Relaxed surfaces of Bi2MoO5Cl2 (P2/c)

Miller indices refer to the conventional cell with roughly a = 22.2 Å, b = 5.5 Å, c = 5.5 Å, beta = 92.0°. A slab's termination, or an adsorbate's site, needn't be the most stable one. Unless it was free, the lattice is the bulk crystal's, which may come from another functional.

A (100) slab (8 Bi, 8 Cl, 4 Mo and 20 O atoms), relaxed in r2SCAN+rVV10:
40
Lattice="5.4685 0 0 0 5.4584 0 0 0 34.6351" pbc="T T F"
Cl 4.092 0.001 7.261
Cl 1.377 2.73 7.261
Bi 1.406 0.048 8.637
Bi 4.062 2.777 8.637
O 0.019 1.376 9.883
O 2.754 1.383 9.912
O 2.714 4.113 9.912
O 5.449 4.105 9.883
Bi 4.169 0.163 11.161
Bi 1.3 2.892 11.161
O 4.374 2.44 12.134
O 1.094 5.169 12.134
O 2.977 0.908 13.73
O 2.491 3.637 13.73
Mo 1.407 0.137 13.904
Mo 4.062 2.866 13.904
O 0.366 1.515 14.034
O 5.103 4.244 14.034
Cl 4.004 2.27 16.115
Cl 1.464 4.999 16.115
Cl 1.464 2.283 18.52
Cl 4.004 5.012 18.52
O 0.366 0.309 20.601
O 5.103 3.038 20.601
Mo 1.407 1.687 20.732
Mo 4.062 4.417 20.732
O 2.977 0.916 20.905
O 2.491 3.646 20.905
O 1.094 2.113 22.501
O 4.374 4.842 22.501
Bi 4.169 1.661 23.475
Bi 1.3 4.39 23.475
O 2.754 0.441 24.724
O 2.714 3.17 24.724
O 0.019 0.448 24.752
O 5.449 3.177 24.752
Bi 1.406 1.776 25.998
Bi 4.062 4.505 25.998
Cl 4.092 1.824 27.374
Cl 1.377 4.553 27.374

A (100) slab (8 Bi, 8 Cl, 4 Mo and 20 O atoms), relaxed in r2SCAN+rVV10:
40
Lattice="5.4685 0 0 0 5.4584 0 0 0 34.4568" pbc="T T F"
Cl 1.477 2.281 7.288
Cl 3.992 5.01 7.288
O 0.364 0.312 9.37
O 5.105 3.041 9.37
Mo 1.407 1.689 9.5
Mo 4.061 4.419 9.5
O 2.976 0.917 9.678
O 2.492 3.646 9.678
O 1.094 2.115 11.27
O 4.374 4.844 11.27
Bi 4.167 1.66 12.246
Bi 1.301 4.389 12.246
O 0.019 0.448 13.523
O 2.755 0.441 13.495
O 2.714 3.17 13.495
O 5.449 3.178 13.523
Bi 1.404 1.778 14.77
Bi 4.065 4.507 14.77
Cl 4.1 1.82 16.11
Cl 1.369 4.549 16.11
Cl 1.369 1.829 18.347
Cl 4.1 4.558 18.347
Bi 4.065 1.87 19.687
Bi 1.404 4.599 19.687
O 0.019 0.471 20.933
O 5.449 3.2 20.933
O 2.755 0.478 20.962
O 2.714 3.207 20.962
Bi 1.301 1.988 22.211
Bi 4.167 4.718 22.211
O 4.374 1.533 23.187
O 1.094 4.263 23.187
O 2.976 0.002 24.779
O 2.492 2.731 24.779
Mo 4.061 1.959 24.956
Mo 1.407 4.688 24.956
O 0.364 0.607 25.087
O 5.105 3.336 25.087
Cl 3.992 1.368 27.169
Cl 1.477 4.097 27.169

A (100) slab (16 Bi, 16 Cl, 8 Mo and 40 O atoms), relaxed in r2SCAN+rVV10 with the first 40 atoms held:
80
Lattice="5.4685 0 0 0 5.4584 0 0 0 56.7398" pbc="T T F"
Cl 1.369 1.828 18.342
Cl 4.1 4.557 18.342
Bi 4.064 1.87 19.687
Bi 1.404 4.599 19.687
O 0.019 0.471 20.934
O 5.449 3.2 20.934
O 2.754 0.478 20.962
O 2.714 3.207 20.962
Bi 1.301 1.988 22.212
Bi 4.168 4.717 22.212
O 4.374 1.534 23.185
O 1.095 4.263 23.185
O 2.977 0.002 24.782
O 2.491 2.731 24.782
Mo 4.062 1.96 24.955
Mo 1.407 4.689 24.955
O 0.365 0.609 25.085
O 5.103 3.339 25.085
Cl 4.005 1.365 27.167
Cl 1.464 4.094 27.167
Cl 1.464 1.378 29.573
Cl 4.005 4.108 29.573
O 5.103 2.134 31.654
O 0.365 4.863 31.654
Mo 1.407 0.783 31.785
Mo 4.062 3.512 31.785
O 2.977 0.012 31.958
O 2.491 2.741 31.958
O 1.095 1.209 33.554
O 4.374 3.938 33.554
Bi 4.168 0.755 34.528
Bi 1.301 3.485 34.528
O 2.714 2.266 35.778
O 5.449 2.273 35.806
O 0.019 5.002 35.806
O 2.754 4.995 35.778
Bi 1.404 0.873 37.053
Bi 4.064 3.602 37.053
Cl 4.1 0.915 38.397
Cl 1.369 3.644 38.397
Cl 1.477 2.281 7.288
Cl 3.992 5.01 7.288
O 0.364 0.312 9.37
O 5.105 3.041 9.37
Mo 1.407 1.689 9.5
Mo 4.061 4.419 9.5
O 2.976 0.917 9.678
O 2.492 3.646 9.678
O 1.094 2.115 11.27
O 4.374 4.844 11.27
Bi 4.167 1.66 12.246
Bi 1.301 4.389 12.246
O 0.019 0.448 13.523
O 2.755 0.441 13.495
O 2.714 3.17 13.495
O 5.449 3.178 13.523
Bi 1.404 1.778 14.77
Bi 4.065 4.507 14.77
Cl 4.1 1.82 16.11
Cl 1.369 4.549 16.11
Cl 1.369 0.923 40.63
Cl 4.1 3.653 40.63
Bi 4.065 0.965 41.97
Bi 1.404 3.694 41.97
O 2.714 2.302 43.245
O 5.449 2.295 43.216
O 0.019 5.024 43.216
O 2.755 5.031 43.245
Bi 1.301 1.083 44.494
Bi 4.167 3.813 44.494
O 4.374 0.628 45.47
O 1.094 3.358 45.47
O 2.492 1.826 47.062
O 2.976 4.556 47.062
Mo 4.061 1.054 47.239
Mo 1.407 3.783 47.239
O 5.105 2.431 47.37
O 0.364 5.16 47.37
Cl 3.992 0.463 49.452
Cl 1.477 3.192 49.452
